Relaxed structures: OsTlOCl4

Sheets with different numbers of (100) layers were taken from layered OsTlOCl4, stacked as in the bulk. Indices refer to the conventional cell of the ordered crystal (C2/m). Each sheet stands free in vacuum, and its atoms and in-plane lattice relaxed.

OsTlOCl4 (C2/m), relaxed in rVV10 (our DFT code):
{"group": "C2/m", "cell": {"a": 11.856, "b": 3.733, "c": 7.467, "beta": 109.48}, "sites": [["Cl", "4i", 0.1432, 0.5, 0.3411], ["Cl", "4i", 0.1519, 0.5, 0.8067], ["O", "2c", 0, 0, 0.5], ["Os", "2d", 0, 0.5, 0.5], ["Tl", "2a", 0, 0, 0]]}

OsTlOCl4 (C2/m), relaxed in LDA (SIESTA):
{"group": "C2/m", "cell": {"a": 11.41, "b": 3.668, "c": 7.159, "beta": 109.2}, "sites": [["Cl", "4i", 0.1457, 0.5, 0.3372], ["Cl", "4i", 0.1523, 0.5, 0.8125], ["O", "2c", 0, 0, 0.5], ["Os", "2d", 0, 0.5, 0.5], ["Tl", "2a", 0, 0, 0]]}

A sheet of OsTlOCl4 (C2/m), 1 layer, relaxed in r2SCAN+rVV10 (our DFT code):
7
Lattice="7.2665 0 0 0 3.6774 0 0 0 16.3951" pbc="T T F"
Cl 1.952 1.839 6.559
Cl 5.314 1.839 6.559
Tl 0 0 8.198
O 3.633 0 8.198
Os 3.633 1.839 8.198
Cl 1.952 1.839 9.836
Cl 5.314 1.839 9.836

A sheet of OsTlOCl4 (C2/m), 1 layer, relaxed in rVV10 (our DFT code):
7
Lattice="7.4181 0 0 0 3.7269 0 0 0 16.3951" pbc="T T F"
Cl 2.002 1.863 6.532
Cl 5.416 1.863 6.532
Tl 0 0 8.198
O 3.709 0 8.198
Os 3.709 1.863 8.198
Cl 2.002 1.863 9.863
Cl 5.416 1.863 9.864

A sheet of OsTlOCl4 (C2/m), 1 layer, relaxed in LDA (SIESTA):
7
Lattice="7.0727 0 0 0 3.6671 0 0 0 16.3951" pbc="T T F"
Cl 1.857 1.834 6.585
Cl 5.216 1.834 6.585
Tl 0 0 8.198
O 3.536 0 8.198
Os 3.536 1.834 8.198
Cl 1.857 1.834 9.81
Cl 5.216 1.834 9.81

A sheet of OsTlOCl4 (C2/m), 2 layers, relaxed in r2SCAN+rVV10 (our DFT code):
14
Lattice="7.3025 0 0 0 3.6781 0 0 0 21.9808" pbc="T T F"
Cl 1.978 1.839 6.55
Cl 5.338 1.839 6.519
Tl 0.019 0 8.187
O 3.672 0 8.179
Os 3.676 1.839 8.174
Cl 1.997 1.839 9.83
Cl 5.382 1.839 9.772
Cl 3.848 0 12.209
Cl 7.233 0 12.151
Os 5.554 0 13.807
Tl 1.909 1.839 13.794
O 5.558 1.839 13.802
Cl 7.252 0 15.431
Cl 3.892 0 15.461

A sheet of OsTlOCl4 (C2/m), 2 layers, relaxed in rVV10 (our DFT code):
14
Lattice="7.4514 0 0 0 3.7283 0 0 0 21.9808" pbc="T T F"
Cl 2.027 1.864 6.527
Cl 5.437 1.864 6.494
Tl 0.022 0 8.189
O 3.746 0 8.184
Os 3.752 1.864 8.178
Cl 5.487 1.864 9.797
Cl 2.045 1.864 9.862
Cl 7.373 0 12.119
Cl 3.932 0 12.183
Os 5.667 0 13.803
Tl 1.945 1.864 13.792
O 5.672 1.864 13.797
Cl 3.981 0 15.487
Cl 7.391 0 15.454

A sheet of OsTlOCl4 (C2/m), 2 layers, relaxed in LDA (SIESTA):
14
Lattice="7.1191 0 0 0 3.6698 0 0 0 21.9808" pbc="T T F"
Cl 1.893 1.835 6.699
Cl 5.246 1.835 6.672
Tl 0.015 0 8.295
O 3.581 0 8.309
Os 3.585 1.835 8.303
Cl 1.904 1.835 9.926
Cl 5.283 1.835 9.881
Cl 3.715 0 12.1
Cl 7.094 0 12.055
Os 5.413 0 13.677
Tl 1.865 1.835 13.686
O 5.418 1.835 13.672
Cl 3.752 0 15.308
Cl 7.106 0 15.282
